Relaxed structures from a DFT study of Hf on Si's site next to interstitial O in SiO2 (P3221)

They can include metastable forms, forms that only their symmetry keeps from distorting, and reference structures, such as a clean host or a free molecule. Many lattices were held, and may come from another functional. Learned potentials proposed many of the starting structures, and made any amorphous part.

A supercell with the defect (1 Hf, 97 O and 47 Si atoms), relaxed in r2SCAN:
145
Lattice="-12.2981 4.2602 0 -2.4596 -12.7805 0 7.3788 4.2602 10.8321" pbc="T T T"
Si -6.089 -10.521 0.013
Si -3.605 -6.254 0.015
Si -8.544 2.255 0.043
Si -8.549 -6.191 0.074
O -11.988 -6.228 0.452
O -4.622 -10.259 0.638
O -9.496 -1.738 0.573
O -4.503 -1.742 0.564
O -11.967 2.431 0.631
O -7.082 -5.96 0.697
O -2.157 -5.987 0.678
O -7.082 2.522 0.668
O -11.983 -2.497 1.147
O -6.958 -2.403 1.074
O -2.163 -11.045 1.151
O -4.621 -6.761 1.165
O -9.545 -6.738 1.229
O -2.113 -2.547 1.163
O -9.522 1.739 1.225
O -4.616 1.793 1.204
Si -11.086 -6.668 1.717
Si -8.435 -2.262 1.681
Si -3.613 -10.765 1.799
Si -6.069 -6.508 1.828
Si -1.129 -6.489 1.822
Si -3.574 -2.26 1.786
Si -11 1.951 1.834
Si -6.079 2.028 1.837
O -8.861 -3.719 2.211
O -11.547 -8.08 2.35
O -1.616 -7.896 2.444
O -4.145 -3.622 2.439
O -6.602 -7.896 2.453
O 0.804 -3.688 2.512
O -6.591 0.64 2.469
O -1.676 0.642 2.458
O -11.248 -5.556 2.868
O -8.402 -1.189 2.896
O -3.534 -1.128 2.941
O -3.512 -9.637 2.952
O -5.977 -5.414 3.008
O -1.082 -5.391 3.014
O 1.294 -1.189 3.001
O -6.023 3.145 3.003
Si -7.536 -8.492 3.63
Si -2.551 -8.519 3.604
Hf -10.111 -4.19 3.606
Si -5.051 -4.25 3.623
O -10.704 -2.229 3.639
Si -7.535 -0.027 3.595
Si -2.638 0.037 3.605
Si -10.007 4.193 3.586
Si -0.215 -4.194 3.663
O -1.182 -2.991 4.146
O 1.41 1.117 4.231
O -3.588 1.192 4.211
O -3.463 -7.359 4.254
O -8.469 -7.334 4.264
O -6.001 -3.123 4.272
O -8.516 1.071 4.257
O 0.699 -7.288 4.61
O -9.065 3.587 4.75
O -1.62 -9.161 4.76
O -4.109 -4.866 4.785
O -6.605 -0.624 4.774
O -1.746 -0.545 4.825
O -4.135 3.68 4.8
O -8.998 -4.863 5.029
O 0.563 -4.628 5.031
Si -3.549 -6.241 5.413
Si -6.102 -2.004 5.431
Si -1.216 -1.958 5.397
Si -8.575 2.202 5.413
Si 1.354 2.231 5.399
Si -3.621 2.277 5.412
Si -8.468 -6.298 5.512
Si 1.151 -6.007 5.618
O -2.094 -5.936 6.047
O -9.592 -1.768 6.026
O 2.831 2.461 6.034
O -6.969 -6.136 6.065
O -4.665 -1.757 6.11
O 0.244 -1.745 6.051
O -7.12 2.449 6.064
O -2.153 2.476 6.055
O -2.199 -2.526 6.549
O -4.504 -6.804 6.596
O -7.141 -2.507 6.563
O 2.694 -2.546 6.564
O -4.629 1.755 6.562
O 0.334 1.757 6.562
O -7.002 5.927 6.663
O 0.334 -6.467 6.936
Si -5.974 -6.625 7.231
Si -8.59 -2.257 7.215
Si -3.634 -2.27 7.242
Si 1.239 -2.272 7.212
Si 3.81 1.946 7.228
Si -6.086 1.977 7.212
Si -1.127 1.992 7.212
Si -1.227 -6.379 7.337
O -1.739 -7.814 7.842
O 3.266 0.551 7.823
O 3.192 -7.885 7.885
O -4.152 -3.649 7.9
O 0.685 -3.635 7.877
O -6.589 0.59 7.86
O -1.638 0.615 7.88
O -4.056 4.773 7.857
O 3.769 -5.368 8.349
O -5.952 -5.514 8.396
O 1.353 -1.154 8.377
O -3.52 -1.143 8.391
O -6.011 3.099 8.375
O -1.054 3.12 8.371
O 3.838 3.076 8.388
O -1.316 -5.283 8.518
Si -5.094 -4.313 9.034
Si -7.545 -0.014 9.012
Si -2.603 0.016 9.032
Si 2.319 -0.023 8.999
Si -5.06 4.236 9.009
Si -0.148 4.285 9.018
Si 2.292 -8.546 9.052
Si -0.231 -4.218 9.079
O -6.147 -3.229 9.604
O -3.559 1.171 9.634
O 1.429 1.181 9.593
O -5.99 5.407 9.613
O 1.348 -7.43 9.731
O 3.862 -3.118 9.69
O -1.091 -3.037 9.739
O -1.101 5.376 9.726
O -6.613 -0.69 10.144
O 0.896 3.702 10.104
O -4.171 -4.89 10.23
O 0.747 -4.901 10.17
O -1.702 -0.563 10.242
O 3.237 -0.625 10.184
O 5.721 3.62 10.194
O -4.159 3.658 10.217
Si 1.418 2.318 10.74
Si -6.125 -2.095 10.756
Si 6.248 2.228 10.816
Si -3.599 2.274 10.817
